Relaxed structures: Pbcn BiVO4(010) on P63mc ZnO(10-10)

2 cells of BiVO4(010) on 3 of ZnO(10-10), with [001] along [0001]; the film is strained by −1.0% and −3.3% in the plane and +2.2% along its normal. The learned potential PET-MAD placed the film on the substrate, for up to three pairs of terminations. DFT then relaxed up to 6 Å on each side of the interface, with the rest of the substrate held and the rest of the film rigid, and the same atoms of each slab alone.

The interface (16 Bi, 112 O, 16 V and 48 Zn atoms), relaxed in r2SCAN+rVV10:
192
Lattice="0 5.2019 0 -9.6961 0 0 0 0 60.48" pbc="T T F"
O -8.083 3.217 7.714
O -4.851 3.217 7.714
O -1.619 3.217 7.714
Zn -8.087 5.027 8.038
Zn -4.855 5.027 8.038
Zn -1.623 5.027 8.038
Zn -6.467 2.608 8.516
Zn -3.235 2.608 8.516
Zn -0.003 2.608 8.516
O -6.471 0.644 8.643
O -3.239 0.644 8.643
O -0.007 0.644 8.643
O -6.465 3.235 10.472
O -3.233 3.235 10.472
O -0.001 3.235 10.472
Zn -6.465 5.194 10.545
Zn -3.233 5.194 10.545
Zn -0.001 5.194 10.545
O -8.081 0.644 11.422
O -4.849 0.644 11.422
O -1.617 0.644 11.422
Zn -8.081 2.624 11.39
Zn -4.849 2.624 11.39
Zn -1.617 2.624 11.39
Zn -8.08 0.002 13.276
Zn -4.848 0.002 13.276
Zn -1.616 0.002 13.276
O -8.08 3.228 13.276
O -4.848 3.228 13.276
O -1.616 3.228 13.276
O -6.464 0.627 14.209
O -3.232 0.627 14.209
O 0 0.627 14.209
Zn -6.464 2.603 14.209
Zn -3.232 2.603 14.209
Zn 0 2.603 14.209
Zn -6.464 0.002 16.075
Zn -3.232 0.002 16.075
Zn 0 0.002 16.075
O -6.464 3.228 16.075
O -3.232 3.228 16.075
O 0 3.228 16.075
O -8.08 0.627 17.008
O -4.848 0.627 17.008
O -1.616 0.627 17.008
Zn -8.08 2.603 17.008
Zn -4.848 2.603 17.008
Zn -1.616 2.603 17.008
Zn -8.08 0.002 18.874
Zn -4.848 0.002 18.874
Zn -1.616 0.002 18.874
O -8.08 3.228 18.874
O -4.848 3.228 18.874
O -1.616 3.228 18.874
O -6.464 0.627 19.807
O -3.232 0.627 19.807
O 0 0.627 19.807
Zn -6.464 2.603 19.807
Zn -3.232 2.603 19.807
Zn 0 2.603 19.807
Zn -6.464 0.002 21.673
Zn -3.232 0.002 21.673
Zn 0 0.002 21.673
O -6.464 3.228 21.673
O -3.232 3.228 21.673
O 0 3.228 21.673
O -8.08 0.627 22.606
O -4.848 0.627 22.606
O -1.616 0.627 22.606
Zn -8.08 2.603 22.606
Zn -4.848 2.603 22.606
Zn -1.616 2.603 22.606
O -1.581 3.258 24.445
Zn -8.108 0.013 24.503
Zn -4.862 0.013 24.476
Zn -1.552 0.024 24.466
O -8.079 3.235 24.466
O -4.865 3.237 24.468
O -3.196 0.671 25.3
Zn -3.211 2.632 25.317
O -6.479 0.6 25.41
Zn -9.691 2.617 25.387
Zn -6.473 2.566 25.378
O -0.006 0.647 25.516
Zn -3.162 0.075 27.155
O -9.681 3.306 27.232
O -3.188 3.313 27.166
O -6.483 3.144 27.278
Zn -6.41 5.123 27.316
Zn -0.057 0.076 27.459
O -4.769 0.585 28.014
Zn -8.121 2.47 28.045
Zn -4.782 2.489 27.951
Zn -1.614 2.757 28.128
O -8.017 0.522 28.239
O -1.732 0.839 28.347
O -1.259 3.921 29.823
O -8.969 2.257 29.909
O -4.083 2.373 29.874
O -5.926 4.293 30.018
Bi -2.924 0.46 30.434
Bi -7.743 0.377 30.741
V -0.407 2.974 30.937
V -5.226 3.098 30.948
O -1.627 1.847 31.502
O -6.521 2.071 31.521
O -9.057 3.932 31.954
O -4.237 3.907 32.083
O -4.071 1.233 32.478
O -8.946 1.273 32.566
O -1.75 4.571 32.616
O -6.635 4.745 32.72
V -5.226 0.329 33.436
V -0.444 0.253 33.41
Bi -7.746 2.968 33.684
Bi -2.942 2.97 33.685
O -1.144 1.361 34.45
O -5.871 1.509 34.451
O -9.375 4.417 34.537
O -4.493 4.487 34.585
O -8.324 1.796 35.892
O -3.476 1.796 35.892
O -6.984 4.072 35.896
O -2.136 4.072 35.896
Bi -5.23 0.327 36.789
Bi -0.382 0.327 36.789
V -7.654 2.932 36.945
V -2.806 2.932 36.945
O -6.409 2.083 37.834
O -1.561 2.083 37.834
O -8.899 3.786 37.834
O -4.051 3.786 37.834
O -8.898 1.185 38.658
O -4.05 1.185 38.658
O -6.41 4.682 38.659
O -1.562 4.682 38.659
V -7.654 0.333 39.547
V -2.806 0.333 39.547
Bi -5.232 2.935 39.704
Bi -0.384 2.935 39.704
O -6.982 1.47 40.597
O -2.134 1.47 40.597
O -8.325 4.396 40.596
O -3.477 4.396 40.596
O -9.408 1.797 41.993
O -4.56 1.797 41.993
O -5.898 4.074 41.989
O -1.05 4.074 41.989
Bi -7.656 0.339 42.882
Bi -2.808 0.339 42.882
V -5.23 2.937 43.042
V -0.382 2.937 43.042
O -6.476 2.082 43.927
O -1.628 2.082 43.927
O -8.831 3.787 43.928
O -3.983 3.787 43.928
O -8.835 1.188 44.753
O -3.987 1.188 44.753
O -6.472 4.681 44.751
O -1.623 4.681 44.751
V -5.23 0.334 45.641
V -0.382 0.334 45.641
Bi -7.652 2.933 45.799
Bi -2.803 2.933 45.799
O -5.902 1.473 46.691
O -1.054 1.473 46.691
O -9.406 4.399 46.692
O -4.558 4.399 46.692
O -8.344 1.807 48.08
O -3.495 1.807 48.08
O -6.967 4.059 48.086
O -2.119 4.059 48.086
Bi -5.225 0.329 49.003
Bi -0.377 0.329 49.003
V -7.653 2.929 49.115
V -2.805 2.929 49.115
O -6.372 2.098 49.979
O -1.524 2.098 49.979
O -8.925 3.769 49.986
O -4.077 3.769 49.986
O -8.891 1.198 50.85
O -4.043 1.198 50.85
O -6.402 4.668 50.871
O -1.554 4.668 50.871
V -7.654 0.336 51.8
V -2.806 0.336 51.8
Bi -5.226 2.932 51.789
Bi -0.378 2.932 51.789
O -6.918 1.478 52.755
O -2.07 1.478 52.755
O -8.404 4.414 52.763
O -3.556 4.414 52.763

The strained slab of Pbcn BiVO4(010) alone (16 Bi, 64 O and 16 V atoms), relaxed in r2SCAN+rVV10:
96
Lattice="0 5.2019 0 -9.6961 0 0 0 0 36" pbc="T T F"
O -9.352 1.809 6.54
O -4.503 1.81 6.541
O -5.983 4.082 6.538
O -1.135 4.082 6.538
Bi -7.641 0.358 7.508
Bi -2.793 0.358 7.508
V -5.227 2.956 7.494
V -0.379 2.956 7.494
O -8.817 3.827 8.416
O -3.969 3.827 8.417
O -6.459 2.091 8.453
O -1.612 2.092 8.453
O -8.781 1.194 9.31
O -3.933 1.195 9.31
O -6.504 4.729 9.301
O -1.655 4.728 9.301
V -5.227 0.371 10.169
V -0.379 0.371 10.169
Bi -7.646 2.964 10.29
Bi -2.798 2.964 10.29
O -5.911 1.498 11.205
O -1.063 1.498 11.205
O -9.4 4.442 11.203
O -4.552 4.442 11.203
O -8.323 1.831 12.597
O -3.475 1.831 12.597
O -6.984 4.107 12.601
O -2.136 4.107 12.601
Bi -5.229 0.362 13.494
Bi -0.381 0.362 13.494
V -7.654 2.967 13.649
V -2.806 2.967 13.649
O -6.408 2.118 14.538
O -1.56 2.118 14.538
O -8.898 3.821 14.538
O -4.05 3.821 14.538
O -8.898 1.22 15.363
O -4.05 1.22 15.363
O -6.41 4.718 15.363
O -1.562 4.718 15.363
V -7.654 0.369 16.251
V -2.806 0.369 16.251
Bi -5.232 2.97 16.408
Bi -0.384 2.97 16.408
O -6.982 1.505 17.302
O -2.134 1.505 17.302
O -8.325 4.431 17.3
O -3.477 4.431 17.3
O -9.407 1.832 18.698
O -4.559 1.832 18.698
O -5.897 4.109 18.693
O -1.049 4.109 18.693
Bi -7.655 0.375 19.586
Bi -2.807 0.375 19.586
V -5.229 2.973 19.746
V -0.381 2.973 19.746
O -6.476 2.117 20.632
O -1.628 2.117 20.632
O -8.831 3.822 20.632
O -3.983 3.822 20.632
O -8.834 1.223 21.458
O -3.986 1.223 21.458
O -6.471 4.716 21.456
O -1.623 4.716 21.456
V -5.23 0.369 22.346
V -0.382 0.369 22.346
Bi -7.651 2.969 22.504
Bi -2.803 2.969 22.504
O -5.902 1.508 23.395
O -1.054 1.508 23.395
O -9.406 4.434 23.397
O -4.558 4.434 23.397
O -8.343 1.842 24.784
O -3.495 1.842 24.784
O -6.967 4.095 24.79
O -2.119 4.095 24.79
Bi -5.225 0.364 25.708
Bi -0.377 0.364 25.708
V -7.653 2.965 25.819
V -2.805 2.965 25.819
O -6.371 2.133 26.684
O -1.523 2.133 26.684
O -8.925 3.804 26.69
O -4.077 3.804 26.69
O -8.891 1.233 27.554
O -4.043 1.233 27.554
O -6.402 4.703 27.576
O -1.554 4.703 27.576
V -7.653 0.371 28.505
V -2.805 0.371 28.505
Bi -5.226 2.967 28.493
Bi -0.378 2.967 28.493
O -6.918 1.513 29.46
O -2.07 1.513 29.46
O -8.403 4.449 29.467
O -3.555 4.449 29.467
